Relaxed structures from a DFT study of the 180° domain wall on (21-30) in wurtzite Ga0.500Sc0.500N

They can include metastable forms and reference structures, such as a clean host or a free molecule. Learned potentials proposed many of the starting structures, and made any amorphous part.

The alloy with the wall at one place (54 Ga, 108 N and 54 Sc atoms), relaxed in r2SCAN+rVV10:
216
Lattice="10.1566 0 0 0 8.9625 0 0.01 3.1865 30.0447" pbc="T T T"
N 2.761 0.277 0.176
Ga 9.742 0.239 0.343
Ga 4.73 0.269 0.36
N 7.739 0.125 0.498
Sc 2.198 2.171 0.725
N 0.021 2.081 0.76
Sc 7.358 2.103 0.849
N 5.189 2.169 0.79
N 2.763 6.012 1.343
Ga 4.751 6.027 1.498
Sc 9.789 6.089 1.574
N 0.25 8.047 1.729
Sc 2.312 7.978 1.75
N 7.668 6.073 1.771
N 5.159 7.936 1.781
Ga 7.161 7.945 1.926
Ga 4.681 2.832 2.606
N 2.715 2.714 2.657
N 7.758 2.932 2.736
Sc 9.847 2.88 2.662
N 0.319 4.796 3.016
Sc 2.366 4.762 2.951
N 5.133 4.751 2.984
Ga 7.162 4.75 3.118
Sc 9.856 8.675 3.648
Sc 4.781 8.642 3.733
N 7.705 8.751 3.652
N 2.654 8.606 3.77
Ga 2.178 1.523 4.092
N 0.236 1.597 4.15
N 5.272 1.712 4.073
Ga 7.218 1.656 4.125
Ga 4.663 5.424 4.826
N 7.822 5.232 4.901
Sc 9.928 5.344 4.928
N 2.678 5.554 4.858
N 5.342 7.196 5.098
Sc 7.405 7.286 5.137
Ga 2.105 7.386 5.208
N 0.059 7.39 5.277
N 2.736 2.162 5.813
Ga 4.688 2.262 5.843
N 7.724 2.195 5.963
Sc 9.823 2.169 6.03
Sc 2.345 4.115 6.348
Ga 7.185 4.059 6.319
N 5.174 4.155 6.279
N 0.288 4.087 6.495
N 2.774 7.886 6.957
Sc 4.846 7.894 6.988
Ga 9.71 7.976 7.082
N 7.689 8.064 7.058
N 5.186 0.987 7.226
Sc 2.29 0.889 7.385
Ga 7.169 0.96 7.371
N 0.196 9.751 7.504
N 7.817 4.606 8.111
Ga 9.766 4.728 8.186
Ga 4.729 4.765 8.154
N 2.801 4.681 8.264
N 0.029 6.643 8.456
Sc 2.18 6.612 8.478
N 5.24 6.609 8.594
Sc 7.375 6.647 8.561
N 7.624 1.52 9.248
Sc 4.848 1.601 9.186
Sc 9.782 1.588 9.332
N 2.74 1.689 9.261
N 5.336 3.562 9.505
Ga 7.248 3.441 9.57
Ga 2.153 3.526 9.66
N 0.193 3.604 9.688
N 2.589 7.226 10.429
Ga 4.641 7.24 10.363
N 7.885 7.444 10.408
Sc 9.948 7.363 10.43
N 5.176 9.097 10.664
Ga 7.168 9.199 10.715
Sc 2.324 9.284 10.774
N 0.224 9.346 10.893
N 7.785 3.979 11.389
N 2.686 4.19 11.419
Sc 4.771 4.205 11.383
Ga 9.752 4.057 11.497
Sc 7.421 6.036 11.845
N 5.363 6.14 11.775
Ga 2.086 5.978 11.873
N 0.052 5.934 11.965
N 7.645 9.85 12.593
N 2.855 9.898 12.628
Sc 4.906 9.854 12.619
Ga 9.671 9.869 12.615
N 0.064 2.781 12.945
Sc 2.203 2.843 12.931
Ga 7.218 2.842 12.873
N 5.27 2.896 12.893
N 2.756 6.61 13.585
Sc 4.823 6.673 13.714
Ga 9.727 6.644 13.752
N 7.725 6.714 13.802
N 0.102 8.558 13.991
Sc 2.221 8.56 14.037
Ga 7.192 8.569 14.121
N 5.24 8.626 14.275
Ga 9.673 3.504 14.679
N 7.663 3.573 14.677
N 2.817 3.416 14.798
Sc 4.884 3.412 14.876
N 0.13 5.315 15.063
Sc 2.275 5.332 15.165
Ga 7.21 5.436 15.162
N 5.183 5.416 15.336
N 7.805 9.135 15.829
Ga 9.78 9.233 15.756
N 2.709 9.185 15.941
Ga 4.705 9.201 16.047
N 10.072 2.196 16.134
Sc 2.12 2.167 16.244
Sc 7.485 2.13 16.274
N 5.31 2.054 16.406
N 7.434 6.085 17.005
Sc 0.018 5.975 17.064
N 2.143 5.869 17.175
Ga 5.347 6.047 17.15
Ga 7.904 7.944 17.344
N 9.964 8.03 17.284
Sc 2.63 7.839 17.492
N 4.801 7.852 17.524
Ga 5.41 2.724 18.214
Sc 10.107 2.835 18.23
N 2.079 2.9 18.168
N 7.493 2.708 18.298
N 4.853 4.678 18.541
Ga 2.769 4.662 18.556
Sc 7.678 4.75 18.622
N 9.722 4.779 18.717
N 7.426 8.603 19.136
Ga 5.414 8.586 19.201
Sc 0.052 8.508 19.312
N 2.115 8.523 19.349
N 4.761 10.405 19.5
Sc 2.632 10.499 19.596
Ga 7.92 10.432 19.742
N 9.898 10.502 19.841
N 2.235 5.257 20.388
Ga 5.289 5.354 20.387
Ga 0.254 5.317 20.455
N 7.205 5.312 20.506
N 9.711 7.11 20.77
Sc 2.818 7.25 20.775
N 5.012 7.336 20.758
Sc 7.617 7.277 20.814
Sc 5.195 11.047 21.436
N 7.285 10.944 21.502
N 2.297 11.206 21.531
Ga 0.316 11.205 21.562
N 4.751 4.117 21.763
Sc 7.84 4.001 21.932
Ga 2.78 4.08 21.861
N 9.921 4.089 21.946
Sc 0.014 7.887 22.615
N 2.076 7.877 22.566
Ga 5.396 7.946 22.677
N 7.432 7.965 22.837
N 4.713 9.727 22.962
Sc 2.627 9.805 23.025
Ga 7.922 9.889 23.009
N 9.923 9.957 22.955
N 2.257 4.58 23.721
Sc 5.223 4.795 23.676
Ga 0.282 4.676 23.767
N 7.317 4.779 23.787
N 4.676 6.755 24.017
Sc 2.598 6.638 24.088
N 9.932 6.537 24.211
Ga 7.917 6.582 24.21
Sc 5.271 10.506 24.815
N 7.41 10.607 24.77
Sc 0.15 10.515 24.912
N 2.274 10.477 24.986
Ga 2.767 3.388 25.204
N 4.704 3.474 25.163
Ga 7.877 3.543 25.199
N 9.84 3.552 25.247
N 7.256 7.141 25.946
Ga 0.293 7.268 25.961
Sc 5.158 7.265 25.999
N 2.302 7.417 26.004
Sc 7.763 9.133 26.282
N 9.822 9.062 26.335
Ga 2.826 9.261 26.408
N 4.838 9.269 26.458
N 7.261 4.157 26.936
N 2.287 3.957 27.028
Ga 0.282 4.066 27.037
Sc 5.189 4.111 27.058
Ga 7.916 5.937 27.314
N 9.942 5.944 27.309
Sc 2.575 6.025 27.53
N 4.656 6.043 27.619
N 2.312 9.836 28.208
Ga 5.376 9.826 28.229
N 7.334 9.83 28.16
Sc 0.158 9.851 28.228
Ga 2.85 11.685 28.451
Sc 7.689 11.81 28.515
N 9.817 11.874 28.474
N 4.938 11.678 28.594
N 7.47 6.512 29.169
Ga 5.394 6.586 29.287
Sc 10.061 6.678 29.276
N 2.064 6.836 29.338
Ga 2.854 8.553 29.582
N 4.999 8.498 29.685
N 9.628 8.627 29.707
Sc 7.537 8.568 29.756
